Relaxed structures from a DFT study of MoF6 adsorbed on Mo(110), with half a layer of O in threefold hollows (2×1)

They can include metastable forms and reference structures, such as a clean host or a free molecule. Learned potentials proposed many of the starting structures, and made any amorphous part.

A slab (F6Mo65O8), relaxed in vdW-DF2 with the first 32 atoms held:
79
Lattice="11.1831 0 0 -3.7277 10.5435 0 0 0 29.7772" pbc="T T F"
Mo 0.932 1.318 5.134
Mo 3.727 1.318 5.134
Mo 6.523 1.318 5.134
Mo 9.319 1.318 5.134
Mo 0 3.954 5.134
Mo 2.796 3.954 5.134
Mo 5.592 3.954 5.134
Mo 8.387 3.954 5.134
Mo -0.932 6.59 5.134
Mo 1.864 6.59 5.134
Mo 4.66 6.59 5.134
Mo 7.456 6.59 5.134
Mo -1.864 9.226 5.134
Mo 0.932 9.226 5.134
Mo 3.727 9.226 5.134
Mo 6.523 9.226 5.134
Mo 0 0 7.417
Mo 2.796 0 7.417
Mo 5.592 0 7.417
Mo 8.387 0 7.417
Mo -0.932 2.636 7.417
Mo 1.864 2.636 7.417
Mo 4.66 2.636 7.417
Mo 7.456 2.636 7.417
Mo -1.864 5.272 7.417
Mo 0.932 5.272 7.417
Mo 3.727 5.272 7.417
Mo 6.523 5.272 7.417
Mo -2.796 7.907 7.417
Mo 0 7.907 7.417
Mo 2.796 7.907 7.417
Mo 5.592 7.907 7.417
Mo 0.917 1.334 9.745
Mo 3.702 1.339 9.694
Mo 6.516 1.324 9.725
Mo 9.316 1.33 9.685
Mo 0.003 3.952 9.747
Mo 2.779 3.968 9.667
Mo 5.593 3.953 9.7
Mo 8.382 3.966 9.661
Mo 1.864 6.614 9.71
Mo 4.654 6.597 9.737
Mo 7.463 6.601 9.705
Mo -1.882 9.241 9.743
Mo 0.891 9.242 9.673
Mo 3.715 9.244 9.736
Mo 6.493 9.238 9.666
Mo -0.948 6.601 9.754
Mo 4.504 2.822 11.933
Mo 0.949 5.278 11.922
Mo 3.723 5.319 11.943
Mo 5.459 0.024 11.959
Mo 11.067 0.01 11.956
Mo 7.473 2.577 11.979
Mo 10.004 2.709 12.029
Mo 9.339 5.2 12.016
Mo 6.538 5.256 11.953
Mo -0.056 7.898 11.993
Mo 5.568 7.912 11.967
Mo 8.163 8.039 11.978
Mo 2.573 8.113 11.992
Mo -0.93 10.526 12.009
Mo 4.667 10.488 11.991
Mo 1.925 2.663 12.055
O 6.868 0.915 13.1
O 1.276 0.968 13.104
O 6.055 3.532 13.111
O 5.157 6.223 13.107
O -1.445 8.879 13.144
O 4.162 8.865 13.151
O -0.407 6.159 13.253
F 8.05 6.231 13.421
F 2.522 6.35 13.406
O 1.207 3.889 13.637
F 10.18 2.55 14.092
Mo -0.184 4.512 14.754
F 9.219 4.748 15.334
F 0.614 5.968 15.659
F 0.245 3.397 16.216
